Relaxed surfaces of Hf5BGe3 (P63/mcm)

Miller indices refer to the conventional cell with roughly a = 7.9 Å, c = 5.6 Å. A slab's termination, or an adsorbate's site, needn't be the most stable one. Unless it was free, the lattice is the bulk crystal's, which may come from another functional.

A (10-10) slab (4 B, 12 Ge and 20 Hf atoms), relaxed in r2SCAN:
36
Lattice="5.583 0 0 0 8.0125 0 0 0 27.461" pbc="T T F"
Ge 4.187 1.674 7.507
Ge 1.396 6.338 7.507
Hf 0 4.006 7.994
Hf 2.791 4.006 7.994
Hf 1.396 0.944 8.575
Hf 4.187 7.069 8.575
B 0 0 10.24
B 2.791 0 10.24
Hf 4.187 1.927 10.292
Ge 1.396 3.158 10.273
Ge 4.187 4.854 10.273
Hf 1.396 6.086 10.292
Hf 1.396 0.952 11.924
Hf 4.187 7.06 11.924
Hf 0 4.006 12.57
Hf 2.791 4.006 12.57
Ge 4.187 1.597 13.029
Ge 1.396 6.416 13.029
Ge 1.396 2.41 14.432
Ge 4.187 5.603 14.432
Hf 0 0 14.891
Hf 2.791 0 14.891
Hf 4.187 3.054 15.537
Hf 1.396 4.959 15.537
Ge 4.187 0.848 17.188
Hf 1.396 2.08 17.169
B 0 4.006 17.221
B 2.791 4.006 17.221
Hf 4.187 5.933 17.169
Ge 1.396 7.165 17.188
Hf 4.187 3.062 18.886
Hf 1.396 4.95 18.886
Hf 0 0 19.467
Hf 2.791 0 19.467
Ge 1.396 2.332 19.954
Ge 4.187 5.68 19.954

A (11-20) slab (6 B, 18 Ge and 30 Hf atoms), relaxed in r2SCAN:
54
Lattice="5.583 0 0 0 13.8781 0 0 0 26.8696" pbc="T T F"
Hf 4.187 0 7.688
Ge 4.187 2.733 7.834
Ge 4.187 11.145 7.834
Hf 1.396 1.721 8.509
Hf 1.396 12.157 8.509
Ge 4.187 6.939 8.72
B 0.061 0 9.418
B 2.73 0 9.418
Hf 2.832 4.59 9.388
Hf 5.542 4.59 9.388
Hf 2.832 9.288 9.388
Hf 5.542 9.288 9.388
Ge 1.396 6.939 10.118
Hf 4.187 1.64 10.456
Hf 4.187 12.238 10.456
Ge 1.396 2.761 11.013
Ge 1.396 11.117 11.013
Hf 1.396 0 11.385
Hf 4.187 6.939 11.54
Ge 4.187 4.202 11.839
Ge 4.187 9.676 11.839
Hf 1.396 5.276 12.433
Hf 1.396 8.602 12.433
Ge 4.187 0 12.624
Hf 0 2.336 13.435
Hf 2.791 2.336 13.435
B 0 6.939 13.435
B 2.791 6.939 13.435
Hf 0 11.542 13.435
Hf 2.791 11.542 13.435
Ge 1.396 0 14.246
Hf 4.187 5.276 14.436
Hf 4.187 8.602 14.436
Ge 1.396 4.202 15.031
Ge 1.396 9.676 15.031
Hf 1.396 6.939 15.33
Hf 4.187 0 15.485
Ge 4.187 2.761 15.856
Ge 4.187 11.117 15.856
Hf 1.396 1.64 16.414
Hf 1.396 12.238 16.414
Ge 4.187 6.939 16.752
B 2.852 0 17.452
B 5.522 0 17.452
Hf 0.041 4.59 17.481
Hf 2.751 4.59 17.481
Hf 0.041 9.288 17.481
Hf 2.751 9.288 17.481
Ge 1.396 6.939 18.15
Hf 4.187 1.721 18.361
Hf 4.187 12.157 18.361
Ge 1.396 2.733 19.035
Ge 1.396 11.145 19.035
Hf 1.396 0 19.181

A (0001) slab (4 B, 12 Ge and 20 Hf atoms), relaxed in r2SCAN with the first 15 atoms held:
36
Lattice="8.0125 0 0 -4.0063 6.939 0 0 0 26.1659" pbc="T T F"
Ge 3.188 0 11.687
Hf 6.084 0 11.687
Hf 0.964 1.67 11.687
Ge -1.594 2.761 11.687
Ge 2.412 4.178 11.687
Hf -3.042 5.269 11.687
B 0 0 13.083
Hf 4.006 2.313 13.083
Hf 0 4.626 13.083
Hf 1.929 0 14.479
Ge 4.824 0 14.479
Hf -0.964 1.67 14.479
Ge 1.594 2.761 14.479
Ge -2.412 4.178 14.479
Hf 3.042 5.269 14.479
B 0 0 8.139
Ge 4.832 0 8.953
Ge 1.59 2.754 8.953
Ge -2.416 4.185 8.953
Hf 1.994 0 9.057
Hf -0.997 1.727 9.057
Hf 3.009 5.212 9.057
Hf 4.006 2.313 10.096
Hf 0 4.626 10.096
B 0 0 10.188
B 0 0 15.942
Hf 4.006 2.313 15.923
Hf 0 4.626 15.923
Hf 6.019 0 17.062
Hf 0.997 1.726 17.062
Hf -3.01 5.213 17.062
Ge 3.162 0 17.49
Ge -1.581 2.738 17.49
Ge 2.425 4.201 17.49
Hf 4.006 2.313 18.645
Hf 0 4.626 18.645

A (21-30) slab (8 B, 24 Ge and 40 Hf atoms), relaxed in r2SCAN:
72
Lattice="5.583 0 0 0 21.1991 0 0 0 27.0423" pbc="T T F"
Ge 4.187 2.457 7.514
Hf 4.187 20.92 7.869
Hf 1.396 1.544 8.386
Ge 4.187 18.246 8.512
Hf 2.796 4.508 8.782
Hf 5.578 4.508 8.782
Hf 1.396 19.366 8.997
Ge 1.396 6.872 9.072
B 0.054 0.023 9.576
B 2.738 0.023 9.576
Ge 4.187 9.987 10.184
Ge 4.187 14.256 10.189
Hf 4.187 1.842 10.293
Hf 4.187 7.215 10.309
Hf 2.832 16.686 10.372
Hf 5.542 16.686 10.372
Ge 1.396 2.987 10.677
Hf 1.396 8.999 10.926
Hf 4.187 19.79 10.889
Ge 4.187 4.605 11.222
Hf 2.832 12.087 11.309
Hf 5.542 12.087 11.309
Hf 1.396 0.366 11.512
Hf 1.396 5.739 11.633
Ge 1.396 14.528 11.557
Ge 1.396 18.783 11.641
B 2.813 7.577 12.203
B 5.561 7.577 12.203
Ge 4.187 0.607 12.722
Ge 4.187 17.526 12.704
Hf 4.187 9.365 12.943
Hf 4.187 14.777 12.983
Hf 0 3.051 13.108
Hf 2.791 3.051 13.108
Ge 1.396 10.575 13.232
Hf 4.187 6.141 13.529
Hf 1.396 16.572 13.513
Ge 4.187 12.139 13.81
Hf 0 19.663 13.934
Hf 2.792 19.663 13.934
Hf 1.396 7.937 14.059
Hf 1.396 13.348 14.1
Ge 1.396 0.907 14.321
Ge 1.396 5.187 14.339
B 0.022 15.136 14.839
B 2.77 15.136 14.839
Ge 4.187 3.93 15.402
Hf 4.187 16.974 15.409
Hf 4.187 1.148 15.531
Ge 4.187 8.186 15.486
Hf 0.041 10.626 15.733
Hf 2.751 10.626 15.733
Ge 1.396 18.109 15.821
Hf 4.187 13.714 16.116
Hf 1.396 2.923 16.154
Ge 4.187 19.727 16.366
Hf 0.041 6.027 16.67
Hf 2.751 6.027 16.67
Hf 1.396 15.498 16.733
Hf 1.396 20.871 16.749
Ge 1.396 8.458 16.853
Ge 1.396 12.726 16.858
B 2.845 1.491 17.466
B 5.529 1.491 17.466
Hf 4.187 3.347 18.046
Ge 4.187 15.841 17.97
Hf 0.005 18.205 18.26
Hf 2.787 18.205 18.26
Ge 1.396 4.468 18.531
Hf 4.187 21.169 18.656
Hf 1.396 1.793 19.173
Ge 1.396 20.257 19.528
